Relaxed structures: Fm-3m K2S(110) on Pnma Ca2Si(011)

2 cells of K2S(110) on 1 of Ca2Si(011), with [001] along [100]; the film is strained by +3.0% and −2.1% in the plane and −0.1% along its normal. The learned potential PET-MAD placed the film on the substrate, for up to three pairs of terminations. DFT then relaxed up to 6 Å on each side of the interface, with the rest of the substrate held and the rest of the film rigid, and the same atoms of each slab alone.

The interface (48 Ca, 28 K, 14 S and 24 Si atoms), relaxed in r2SCAN+rVV10:
114
Lattice="7.5898 0 0 0 10.2027 0 0 0 56" pbc="T T F"
Ca 3.218 3.831 7.098
Ca 0.566 8.937 7.106
Ca 6.279 1.594 7.795
Ca 5.104 6.696 7.796
Si 1.706 1.427 8.046
Si 2.087 6.526 8.044
Ca 0.838 4.049 9.218
Si 5.488 4.102 9.174
Ca 2.957 9.148 9.214
Si 5.892 9.206 9.175
Ca 3.777 2.068 10.44
Ca 0.018 7.175 10.444
Ca 0.188 0.818 10.918
Ca 3.606 5.918 10.917
Ca 6.418 3.941 12.048
Ca 4.967 9.042 12.048
Si 1.874 3.711 12.171
Si 1.921 8.812 12.171
Si 5.669 1.395 13.409
Si 5.716 6.496 13.409
Ca 2.623 1.166 13.531
Ca 1.172 6.267 13.531
Ca 3.94 4.253 14.607
Ca 7.444 9.355 14.607
Ca 0.145 3.12 15.213
Ca 3.65 8.221 15.213
Ca 4.967 1.106 16.29
Ca 6.418 6.207 16.29
Si 1.921 0.877 16.412
Si 1.874 5.978 16.412
Si 5.669 3.662 17.65
Si 5.716 8.763 17.65
Ca 2.623 3.432 17.773
Ca 1.172 8.534 17.773
Ca 7.444 1.419 18.849
Ca 3.94 6.52 18.849
Ca 3.65 0.285 19.455
Ca 0.145 5.386 19.455
Ca 4.967 3.373 20.531
Ca 6.418 8.474 20.531
Si 1.921 3.143 20.653
Si 1.874 8.245 20.653
Si 5.716 0.827 21.891
Si 5.669 5.928 21.891
Ca 1.172 0.598 22.014
Ca 2.623 5.699 22.014
Ca 7.444 3.685 23.09
Ca 3.94 8.787 23.09
Ca 3.65 2.552 23.696
Ca 0.145 7.653 23.696
Ca 6.418 0.538 24.772
Ca 4.967 5.639 24.772
Si 1.874 0.309 24.895
Si 1.921 5.41 24.895
Si 5.716 3.094 26.132
Si 5.669 8.195 26.132
Ca 1.172 2.87 26.215
Ca 2.624 7.972 26.215
Ca 3.954 0.867 27.389
Ca 7.433 5.969 27.388
Ca 3.662 4.804 27.818
Ca 0.134 9.906 27.82
Si 1.82 7.685 29.05
Si 1.978 2.583 29.051
Ca 6.602 2.795 29.07
Ca 4.787 7.894 29.071
Si 5.464 0.351 30.413
Si 5.926 5.453 30.415
Ca 1.274 5.029 30.58
Ca 2.528 10.128 30.581
Ca 4.05 3.204 31.133
Ca 7.34 8.307 31.134
K 7.549 1.767 32.755
K 3.847 6.865 32.764
S 2.254 4.021 33.176
S 1.551 9.122 33.175
K 3.808 1.051 33.691
K 7.589 6.153 33.689
K 3.878 4.04 35.879
K 7.526 9.142 35.88
S 5.676 1.409 36.027
K 0.075 3.793 35.999
S 5.726 6.511 36.027
K 3.741 8.897 36
K 3.814 1.368 38.564
K 7.588 1.367 38.564
S 1.907 3.917 38.566
K 3.814 6.469 38.564
K 7.588 6.469 38.564
S 1.907 9.018 38.566
S 5.702 1.366 41.168
K 0.019 3.918 41.166
K 3.793 3.918 41.166
S 5.702 6.468 41.168
K 0.019 9.02 41.166
K 3.793 9.019 41.166
K 3.814 1.368 43.767
K 7.588 1.367 43.767
S 1.907 3.917 43.769
K 3.814 6.469 43.767
K 7.588 6.469 43.767
S 1.907 9.018 43.769
K 3.81 3.918 46.312
K 7.588 3.918 46.306
K 3.81 9.019 46.312
K 7.588 9.019 46.306
S 5.697 1.368 46.438
S 5.697 6.47 46.438
S 1.898 3.92 48.749
S 1.898 9.021 48.749
K 0.143 1.371 48.949
K 3.653 1.369 48.946
K 0.143 6.473 48.949
K 3.653 6.471 48.946

The strained slab of Fm-3m K2S(110) alone (28 K and 14 S atoms), relaxed in r2SCAN+rVV10:
42
Lattice="7.5898 0 0 0 10.2027 0 0 0 28.8" pbc="T T F"
K 0.156 1.381 6.618
K 3.666 1.379 6.618
K 0.156 6.482 6.618
K 3.666 6.48 6.618
S 1.91 3.929 6.818
S 1.91 9.031 6.818
S 5.709 1.378 9.128
S 5.709 6.479 9.128
K 0.01 3.927 9.26
K 3.822 3.927 9.254
K 0.01 9.029 9.26
K 3.822 9.029 9.254
K 0.01 1.376 11.797
K 3.826 1.377 11.797
S 1.919 3.926 11.8
K 0.01 6.478 11.797
K 3.826 6.478 11.797
S 1.919 9.027 11.8
S 5.714 1.375 14.401
K 0.031 3.927 14.399
K 3.804 3.927 14.399
S 5.714 6.477 14.401
K 0.031 9.029 14.399
K 3.804 9.028 14.399
K 0.01 1.376 17
K 3.826 1.377 17
S 1.919 3.926 17.002
K 0.01 6.478 17
K 3.826 6.478 17
S 1.919 9.027 17.002
K 0.009 3.927 19.539
K 3.822 3.927 19.545
K 0.009 9.028 19.539
K 3.822 9.028 19.545
S 5.708 1.377 19.671
S 5.708 6.479 19.671
S 1.909 3.929 21.982
S 1.909 9.03 21.982
K 0.155 1.38 22.182
K 3.664 1.378 22.18
K 0.155 6.482 22.182
K 3.664 6.48 22.18
